Relaxed surfaces of CaLa2S2F4 (I4/mmm)

Miller indices refer to the conventional cell with roughly a = 4.0 Å, c = 19.6 Å. A slab's termination, or an adsorbate's site, needn't be the most stable one. Unless it was free, the lattice is the bulk crystal's, which may come from another functional.

A (001) slab (2 Ca, 8 F, 4 La and 4 S atoms), relaxed in r2SCAN:
18
Lattice="3.995 0 0 0 3.995 0 0 0 32.9808" pbc="T T F"
S 0 0 7.756
La 1.997 1.997 8.678
F 1.997 0 10.316
F 0 1.997 10.316
Ca 0 0 11.624
F 1.997 0 12.939
F 0 1.997 12.939
La 1.997 1.997 14.579
S 0 0 15.431
S 1.997 1.997 17.549
La 0 0 18.402
F 1.997 0 20.042
F 0 1.997 20.042
Ca 1.997 1.997 21.357
F 1.997 0 22.665
F 0 1.997 22.665
La 0 0 24.302
S 1.997 1.997 25.225

A (114) slab (5 Ca, 20 F, 10 La and 10 S atoms), relaxed in r2SCAN:
45
Lattice="5.6498 0 0 2.8249 11.2507 0 0 0 27.3314" pbc="T T F"
S 5.65 0.449 8.039
La 5.65 10.96 8.114
F 4.321 8.803 8.358
F 6.979 8.803 8.358
Ca 5.65 7.044 9.066
S 2.825 2.265 9.286
F 4.362 5.165 9.353
F 6.938 5.165 9.353
La 5.65 3.047 9.676
La 2.825 9.507 10.231
F 4.221 7.41 10.766
F 7.079 7.41 10.766
S 5.65 10.275 10.783
Ca 2.825 5.49 11.102
S 5.65 0.884 11.666
F 1.396 3.724 11.747
F 4.254 3.724 11.747
La 2.825 1.642 12.164
La 5.65 8.105 12.807
F 4.234 5.981 13.139
F 7.066 5.981 13.139
S 2.825 8.877 13.14
Ca 5.65 4.158 13.666
F 1.416 2.335 14.193
F 4.234 2.335 14.193
S 5.65 10.69 14.191
La 5.65 0.211 14.525
La 2.825 6.673 15.168
F 1.396 4.592 15.584
F 4.254 4.592 15.584
S 5.65 7.431 15.666
Ca 2.825 2.826 16.229
S 2.825 9.291 16.549
F 1.429 0.905 16.565
F 4.221 0.905 16.565
La 5.65 10.06 17.1
La 5.65 5.268 17.655
F 1.288 3.15 17.979
F 4.362 3.15 17.979
S 2.825 6.051 18.045
Ca 5.65 1.271 18.265
F 4.154 10.763 18.973
F 7.146 10.763 18.973
La 2.825 8.606 19.217
S 5.65 7.867 19.292
